Relaxed surfaces of MoTc2C2 (P63/mmc)

Miller indices refer to the conventional cell with roughly a = 2.9 Å, c = 15.5 Å. A slab's termination, or an adsorbate's site, needn't be the most stable one. Unless it was free, the lattice is the bulk crystal's, which may come from another functional.

A (10-10) slab (20 C, 10 Mo and 20 Tc atoms), relaxed in r2SCAN:
50
Lattice="2.8588 0 0 0 15.4216 0 0 0 25.3084" pbc="T T F"
Mo 1.429 3.855 7.349
Tc 1.429 1.078 7.419
Tc 1.429 6.633 7.419
C 1.429 10.054 7.5
C 1.429 13.078 7.5
Mo 0 11.566 8.033
C 0 2.428 8.079
C 0 5.283 8.079
Tc 0 8.811 8.152
Tc 0 14.321 8.152
Tc 0 1.077 9.755
Mo 0 3.855 9.757
Tc 0 6.634 9.755
C 0 10.141 9.782
C 0 12.992 9.782
C 1.429 2.412 10.597
C 1.429 5.299 10.597
Tc 1.429 8.778 10.595
Mo 1.429 11.566 10.564
Tc 1.429 14.354 10.595
Tc 1.429 1.064 12.249
Tc 1.429 6.647 12.249
C 1.429 10.122 12.24
C 1.429 13.01 12.24
Mo 1.429 3.855 12.252
C 0 2.412 13.069
C 0 5.299 13.069
Tc 0 8.775 13.059
Mo 0 11.566 13.056
Tc 0 14.358 13.059
Tc 0 1.067 14.714
Mo 0 3.855 14.745
Tc 0 6.643 14.714
C 0 10.122 14.712
C 0 13.01 14.712
C 1.429 2.43 15.527
C 1.429 5.281 15.527
Tc 1.429 8.787 15.553
Mo 1.429 11.566 15.551
Tc 1.429 14.345 15.553
Tc 1.429 1.1 17.157
Tc 1.429 6.61 17.157
C 1.429 10.139 17.229
C 1.429 12.993 17.229
Mo 1.429 3.855 17.276
C 0 2.344 17.808
C 0 5.367 17.808
Tc 0 8.788 17.889
Tc 0 14.344 17.889
Mo 0 11.566 17.96

A (0001) slab (4 C, 2 Mo and 4 Tc atoms), relaxed in r2SCAN:
10
Lattice="2.8588 0 0 -1.4294 2.4758 0 0 0 27.8741" pbc="T T F"
Tc 0 1.651 7.352
C 1.429 0.825 8.594
Mo 0 1.651 10.104
C 1.429 0.825 11.511
Tc 0 1.651 12.897
Tc 1.429 0.825 14.977
C 0 1.651 16.363
Mo 1.429 0.825 17.771
C 0 1.651 19.28
Tc 1.429 0.825 20.522

A (10-11) slab (20 C, 10 Mo and 20 Tc atoms), relaxed in r2SCAN:
50
Lattice="2.8588 0 0 1.4294 15.619 0 0 0 26.8528" pbc="T T F"
C 1.429 9.679 7.546
Tc 2.859 8.414 8
C 1.429 12.696 7.977
Mo 2.859 11.156 8.287
Tc 2.859 0.495 8.414
Mo 2.859 3.265 8.772
Tc 2.859 13.857 8.809
C 1.429 1.728 9.278
Tc 2.859 6.068 9.254
C 1.429 4.575 9.662
C 2.859 9.434 9.774
C 2.859 12.28 10.21
Tc 1.429 7.995 10.391
Tc 1.429 0.141 10.726
Mo 1.429 10.757 10.77
Mo 1.429 2.896 11.142
Tc 1.429 13.508 11.223
Tc 1.429 5.643 11.605
C 2.859 1.336 11.758
C 2.859 4.189 12.198
C 1.429 9.079 12.22
C 1.429 11.925 12.648
Tc 2.859 7.62 12.805
Mo 2.859 10.373 13.241
Tc 1.429 15.359 13.184
Mo 2.859 2.499 13.612
Tc 2.859 13.132 13.668
Tc 2.859 5.252 14.048
C 1.429 0.947 14.205
C 1.429 3.793 14.633
C 2.859 8.683 14.655
C 2.859 11.535 15.094
Tc 1.429 7.229 15.248
Tc 2.859 14.983 15.629
Mo 1.429 9.976 15.711
Mo 1.429 2.115 16.083
Tc 1.429 12.731 16.127
Tc 1.429 4.877 16.462
C 2.859 0.592 16.643
C 2.859 3.438 17.079
C 1.429 8.297 17.191
Tc 2.859 6.804 17.598
C 1.429 11.144 17.575
Tc 1.429 14.634 18.044
Mo 2.859 9.607 18.08
Tc 2.859 12.377 18.439
Mo 2.859 1.716 18.566
C 1.429 0.176 18.875
Tc 2.859 4.458 18.852
C 1.429 3.193 19.307

A (20-21) slab (36 C, 18 Mo and 36 Tc atoms), relaxed in r2SCAN:
90
Lattice="2.8588 0 0 1.4294 30.9424 0 0 0 26.1221" pbc="T T F"
C 1.429 9.85 7.569
C 1.429 12.891 7.753
Tc 1.429 16.328 7.921
Tc 2.859 8.627 8.127
Mo 1.429 19.118 8.051
Mo 2.859 11.384 8.188
Tc 1.429 21.898 8.343
Tc 2.859 14.119 8.489
C 2.859 17.642 8.667
C 1.429 25.316 8.716
C 2.859 20.496 8.882
C 1.429 28.33 8.97
Tc 2.859 0.804 9.158
Mo 2.859 3.578 9.318
Tc 2.859 24.022 9.255
Mo 2.859 26.78 9.375
Tc 2.859 6.397 9.577
Tc 2.859 29.518 9.717
C 2.859 9.789 9.81
C 1.429 2.089 9.942
C 2.859 12.656 10.012
C 1.429 4.946 10.111
Tc 2.859 16.16 10.245
Mo 2.859 18.934 10.449
Tc 1.429 8.404 10.546
Mo 1.429 11.186 10.694
Tc 2.859 21.712 10.663
Tc 1.429 13.962 10.925
C 2.859 25.208 10.997
C 1.429 17.436 11.18
C 2.859 28.054 11.236
C 1.429 20.315 11.395
Tc 1.429 0.619 11.496
Mo 1.429 3.393 11.715
Tc 1.429 23.788 11.689
Mo 1.429 26.568 11.899
Tc 1.429 6.162 11.961
Tc 1.429 29.349 12.151
C 1.429 9.633 12.277
C 2.859 1.885 12.441
C 1.429 12.504 12.472
C 2.859 4.762 12.67
Tc 1.429 15.963 12.731
Mo 1.429 18.746 12.935
Tc 2.859 8.227 12.981
Tc 1.429 21.527 13.141
Mo 2.859 11.008 13.187
Tc 2.859 13.791 13.391
C 1.429 24.992 13.452
C 2.859 17.249 13.65
C 1.429 27.869 13.681
C 2.859 20.121 13.845
Tc 2.859 0.404 13.972
Mo 2.859 3.185 14.223
Tc 2.859 23.592 14.161
Tc 2.859 5.966 14.433
Mo 2.859 26.36 14.407
Tc 2.859 29.135 14.626
C 2.859 9.438 14.728
C 1.429 1.7 14.886
C 2.859 12.318 14.942
C 1.429 4.545 15.125
Tc 2.859 15.791 15.197
Mo 2.859 18.567 15.428
Tc 1.429 8.042 15.459
Tc 2.859 21.35 15.576
Mo 1.429 10.819 15.674
Tc 1.429 13.594 15.877
C 2.859 24.808 16.011
C 1.429 17.098 16.111
C 2.859 27.664 16.18
C 1.429 19.965 16.312
Tc 1.429 0.236 16.405
Tc 1.429 23.356 16.545
Mo 1.429 2.973 16.747
Mo 1.429 26.176 16.804
Tc 1.429 5.732 16.867
Tc 1.429 28.949 16.964
C 2.859 1.424 17.152
C 1.429 9.258 17.24
C 2.859 4.438 17.407
C 1.429 12.112 17.455
Tc 1.429 15.635 17.633
Tc 2.859 7.856 17.78
Mo 1.429 18.37 17.934
Tc 1.429 21.127 17.995
Mo 2.859 10.636 18.071
Tc 2.859 13.426 18.201
C 2.859 16.863 18.369
C 2.859 19.904 18.553

A (10-12) slab (20 C, 10 Mo and 20 Tc atoms), relaxed in r2SCAN with the first 20 atoms held:
50
Lattice="2.8588 0 0 0 16.197 0 0 0 26.0896" pbc="T T F"
C 1.429 1.035 10.845
C 1.429 12.135 10.942
Mo 0 10.508 11.286
Tc 0 5.32 11.354
C 1.429 3.784 11.728
Tc 1.429 15.444 12.005
Tc 0 13.166 12.14
C 0 8.629 12.417
Tc 1.429 7.093 12.79
Mo 1.429 1.905 12.858
C 0 0.278 13.202
C 0 11.378 13.299
Mo 1.429 9.751 13.644
Tc 1.429 4.563 13.711
C 0 3.027 14.085
Tc 0 14.687 14.362
Tc 1.429 12.409 14.497
C 1.429 7.872 14.774
Tc 0 6.336 15.148
Mo 0 1.148 15.215
Tc 1.429 0.593 7.434
Tc 0 14.662 7.585
C 0 9.96 7.946
Mo 1.429 3.376 8.187
Tc 1.429 8.625 8.182
C 0 1.802 8.407
C 0 12.927 8.596
Mo 1.429 11.302 8.882
Tc 1.429 6.078 9.081
C 0 4.55 9.278
Tc 0 16.185 9.644
Tc 1.429 13.904 9.83
C 1.429 9.356 10.09
Mo 0 2.657 10.475
Tc 0 7.835 10.472
C 1.429 15.756 15.553
C 1.429 10.644 15.655
Tc 0 3.824 16.036
Mo 0 8.973 16.005
C 1.429 2.306 16.416
Tc 1.429 13.95 16.696
Tc 0 11.587 16.851
C 0 7.123 17.219
Tc 1.429 5.597 17.415
Mo 1.429 0.361 17.61
C 0 14.98 17.679
C 0 9.809 17.916
Tc 1.429 3.039 18.319
Mo 1.429 8.337 18.302
C 0 1.713 18.569

A (20-23) slab (36 C, 18 Mo and 36 Tc atoms), relaxed in r2SCAN with the first 36 atoms held:
90
Lattice="2.8588 0 0 1.4294 31.7249 0 0 0 26.2881" pbc="T T F"
C 2.859 0.799 11.101
Tc 2.859 15.254 11.187
Tc 1.429 5.11 11.29
Tc 2.859 23.137 11.387
Tc 1.429 12.993 11.491
C 1.429 27.448 11.577
C 2.859 3.606 11.777
Mo 2.859 17.968 11.84
Mo 2.859 25.851 12.041
C 1.429 8.489 12.104
C 1.429 16.371 12.305
Tc 1.429 30.827 12.39
Tc 2.859 20.682 12.494
Tc 2.859 6.985 12.591
Tc 2.859 28.565 12.694
C 1.429 11.296 12.78
Mo 2.859 1.816 13.044
C 1.429 19.179 12.981
Mo 2.859 9.699 13.244
C 2.859 24.061 13.307
C 1.429 0.219 13.508
Tc 1.429 14.675 13.594
Tc 2.859 4.53 13.697
Tc 1.429 22.558 13.794
Tc 2.859 12.413 13.898
C 2.859 26.869 13.984
C 1.429 3.027 14.184
Mo 1.429 17.389 14.247
Mo 1.429 25.272 14.448
C 2.859 7.909 14.511
C 2.859 15.792 14.712
Tc 2.859 30.247 14.797
Tc 1.429 20.103 14.901
Tc 1.429 6.405 14.998
Tc 1.429 27.986 15.101
C 2.859 10.716 15.187
C 1.429 9.441 7.518
Tc 2.859 8.142 7.872
C 1.429 12.423 8.189
Mo 2.859 2.883 8.291
Mo 2.859 10.863 8.372
C 2.859 25.063 8.726
C 1.429 1.443 8.784
Tc 1.429 15.804 8.909
Tc 2.859 5.679 8.971
Tc 2.859 13.519 9.111
Tc 1.429 23.76 9.066
C 1.429 4.174 9.281
C 2.859 28.042 9.4
Mo 1.429 18.524 9.494
Mo 1.429 26.474 9.59
C 2.859 9.028 9.715
C 2.859 16.957 9.878
Tc 2.859 31.484 9.98
Tc 1.429 7.543 10.217
Tc 1.429 21.279 10.159
Tc 1.429 29.143 10.302
C 2.859 11.839 10.38
C 2.859 19.764 10.481
Mo 1.429 2.424 10.63
Mo 1.429 10.276 10.813
C 1.429 24.626 10.917
C 2.859 18.611 15.372
Mo 1.429 1.237 15.471
Mo 1.429 9.126 15.677
C 1.429 23.475 15.808
C 1.429 31.402 15.91
Tc 2.859 14.107 15.951
Tc 1.429 3.97 16.065
Tc 2.859 21.96 16.127
Tc 1.429 11.848 16.306
C 1.429 26.281 16.41
C 2.859 2.485 16.569
Mo 2.859 16.768 16.71
Mo 2.859 24.715 16.795
C 1.429 7.332 17.008
C 1.429 15.172 17.109
Tc 2.859 19.482 17.225
Tc 1.429 29.718 17.178
Tc 2.859 5.823 17.323
Tc 2.859 27.438 17.378
C 1.429 18.168 17.554
C 1.429 10.13 17.677
Mo 2.859 0.648 17.913
Mo 2.859 8.58 18.013
C 2.859 30.813 18.102
Tc 1.429 13.52 18.248
Tc 2.859 3.367 18.413
Tc 2.859 11.412 18.553
C 1.429 2.072 18.768

A (10-13) slab (20 C, 10 Mo and 20 Tc atoms), relaxed in r2SCAN:
50
Lattice="2.8588 0 0 1.4294 17.117 0 0 0 25.3611" pbc="T T F"
Mo 1.429 2.97 7.339
C 2.859 1.462 7.534
Tc 1.429 8.258 8.02
C 2.859 9.614 7.958
Tc 2.859 14.392 8.331
Tc 1.429 16.661 8.354
C 2.859 4.043 8.562
Tc 1.429 5.583 8.58
C 2.859 12.487 8.988
Mo 1.429 10.836 9.059
Mo 2.859 2.042 9.535
C 1.429 0.367 9.669
C 1.429 8.726 9.999
Tc 2.859 7.174 10.184
Tc 1.429 13.286 10.381
Tc 2.859 15.555 10.541
Tc 2.859 4.548 10.71
C 1.429 3.006 10.902
C 1.429 11.354 11.192
Mo 2.859 9.727 11.322
Mo 1.429 0.934 11.782
C 1.429 16.434 11.917
C 2.859 7.683 12.232
Tc 1.429 6.13 12.404
Tc 2.859 12.226 12.576
Tc 1.429 14.488 12.785
Tc 1.429 3.467 12.957
C 2.859 1.914 13.129
C 2.859 10.279 13.444
Mo 1.429 8.662 13.579
Mo 1.429 16.987 14.039
C 2.859 15.359 14.169
C 1.429 6.591 14.459
Tc 2.859 5.049 14.651
Tc 1.429 11.158 14.82
Tc 2.859 13.427 14.98
Tc 2.859 2.423 15.177
C 1.429 0.871 15.362
C 1.429 9.23 15.692
Mo 2.859 7.555 15.826
Mo 2.859 15.878 16.302
C 1.429 14.227 16.373
Tc 1.429 4.014 16.781
C 2.859 5.553 16.8
Tc 2.859 10.053 17.008
Tc 1.429 12.322 17.03
Tc 1.429 1.339 17.342
C 1.429 17.1 17.403
C 2.859 8.135 17.827
Mo 1.429 6.627 18.022

A (20-25) slab (36 C, 18 Mo and 36 Tc atoms), relaxed in r2SCAN with the first 40 atoms held:
90
Lattice="2.8588 0 0 1.4294 33.2346 0 0 0 25.1109" pbc="T T F"
Tc 2.859 4.939 10.627
C 1.429 11.766 10.7
Mo 2.859 18.505 10.736
C 1.429 25.243 10.773
Tc 1.429 29.788 10.819
Tc 2.859 32.07 10.845
C 1.429 3.381 10.891
Mo 2.859 10.119 10.928
C 1.429 16.857 10.965
Tc 2.859 23.685 11.037
Tc 2.859 21.095 11.776
C 1.429 27.923 11.849
Mo 1.429 1.426 11.885
C 2.859 8.164 11.922
Tc 2.859 12.71 11.968
Tc 1.429 14.992 11.994
C 1.429 19.537 12.04
Mo 2.859 26.275 12.077
C 1.429 33.014 12.113
Tc 1.429 6.606 12.186
Tc 1.429 4.017 12.925
C 2.859 10.844 12.997
Mo 1.429 17.582 13.034
C 2.859 24.321 13.071
Tc 2.859 28.866 13.117
Tc 1.429 31.148 13.143
C 2.859 2.459 13.189
Mo 1.429 9.197 13.226
C 2.859 15.935 13.262
Tc 1.429 22.762 13.335
Tc 1.429 20.173 14.074
C 2.859 27.001 14.146
Mo 2.859 0.504 14.183
C 1.429 7.242 14.22
Tc 1.429 11.788 14.265
Tc 2.859 14.07 14.292
C 2.859 18.615 14.338
Mo 1.429 25.353 14.374
C 2.859 32.091 14.411
Tc 2.859 5.684 14.483
Mo 1.429 3.147 7.338
C 2.859 9.791 7.545
C 2.859 1.652 7.621
Tc 1.429 8.451 7.7
Tc 1.429 5.831 8.421
C 2.859 4.294 8.498
Mo 1.429 19.318 8.489
Mo 1.429 11.073 8.594
C 2.859 12.655 8.624
Tc 1.429 33.027 8.572
C 2.859 25.974 8.686
Tc 2.859 30.744 8.716
C 2.859 17.82 8.769
Tc 1.429 24.622 8.826
C 2.859 28.886 9.516
Mo 2.859 2.365 9.584
Tc 1.429 21.991 9.563
C 1.429 9.051 9.652
Tc 1.429 13.616 9.676
Tc 2.859 15.971 9.71
C 2.859 20.454 9.65
Mo 1.429 27.241 9.719
C 1.429 0.689 9.822
Tc 2.859 7.508 9.921
Tc 2.859 3.112 15.189
C 1.429 9.932 15.289
Mo 2.859 16.614 15.387
Tc 1.429 27.957 15.413
Tc 2.859 30.245 15.397
C 1.429 1.569 15.46
Mo 2.859 8.258 15.528
C 1.429 23.381 15.455
C 1.429 14.963 15.598
Tc 2.859 21.841 15.559
Tc 2.859 19.229 16.285
Tc 1.429 13.106 16.4
C 1.429 17.878 16.419
Tc 2.859 10.832 16.538
C 1.429 26.061 16.51
Mo 2.859 32.778 16.524
C 2.859 6.324 16.615
Mo 2.859 24.479 16.619
Tc 1.429 4.79 16.688
C 1.429 31.134 16.697
Tc 1.429 2.168 17.413
C 2.859 8.971 17.491
C 2.859 0.819 17.554
Tc 2.859 27.191 17.573
Tc 1.429 29.325 17.574
Mo 1.429 7.474 17.772

A (10-15) slab (24 C, 12 Mo and 24 Tc atoms), relaxed in r2SCAN:
60
Lattice="2.8588 0 0 1.4294 19.7753 0 0 0 24.9218" pbc="T T F"
Mo 1.429 6.471 7.527
Tc 2.859 10.101 7.477
C 2.859 18.291 7.504
C 1.429 14.553 7.613
Tc 2.859 2.759 7.73
C 2.859 8.075 7.705
Tc 1.429 19.651 7.663
C 1.429 4.325 7.832
Mo 2.859 16.058 7.776
Tc 1.429 12.373 7.978
Tc 1.429 8.596 9.249
Mo 2.859 4.889 9.409
C 2.859 12.868 9.423
C 1.429 16.657 9.352
Tc 1.429 1.148 9.587
C 1.429 6.527 9.635
Tc 2.859 18.221 9.57
C 2.859 2.705 9.741
Mo 1.429 14.539 9.694
Tc 2.859 10.786 9.868
Tc 2.859 7.069 11.156
Mo 1.429 3.343 11.336
C 2.859 15.142 11.279
C 1.429 11.338 11.405
Tc 1.429 16.671 11.474
Tc 1.429 19.405 11.53
C 2.859 4.966 11.586
Mo 2.859 12.94 11.64
C 1.429 1.18 11.718
Tc 1.429 9.237 11.837
Tc 1.429 5.517 13.084
C 1.429 13.574 13.204
Mo 2.859 1.814 13.282
C 2.859 9.788 13.335
Tc 2.859 15.124 13.392
Tc 2.859 17.858 13.448
C 1.429 3.416 13.517
Mo 1.429 11.411 13.586
C 1.429 19.387 13.642
Tc 2.859 7.685 13.766
Tc 2.859 3.968 15.054
Mo 1.429 0.215 15.227
C 2.859 12.049 15.181
C 1.429 8.227 15.287
Tc 1.429 13.606 15.335
Tc 1.429 16.309 15.352
C 2.859 1.886 15.499
Mo 2.859 9.864 15.512
C 2.859 17.873 15.57
Tc 1.429 6.158 15.673
Tc 1.429 2.381 16.944
C 1.429 10.429 17.089
Mo 1.429 18.471 17.146
C 2.859 6.679 17.217
Tc 2.859 11.995 17.192
C 1.429 0.201 17.308
Tc 2.859 14.878 17.259
Tc 2.859 4.653 17.445
Mo 1.429 8.283 17.395
C 1.429 16.238 17.418
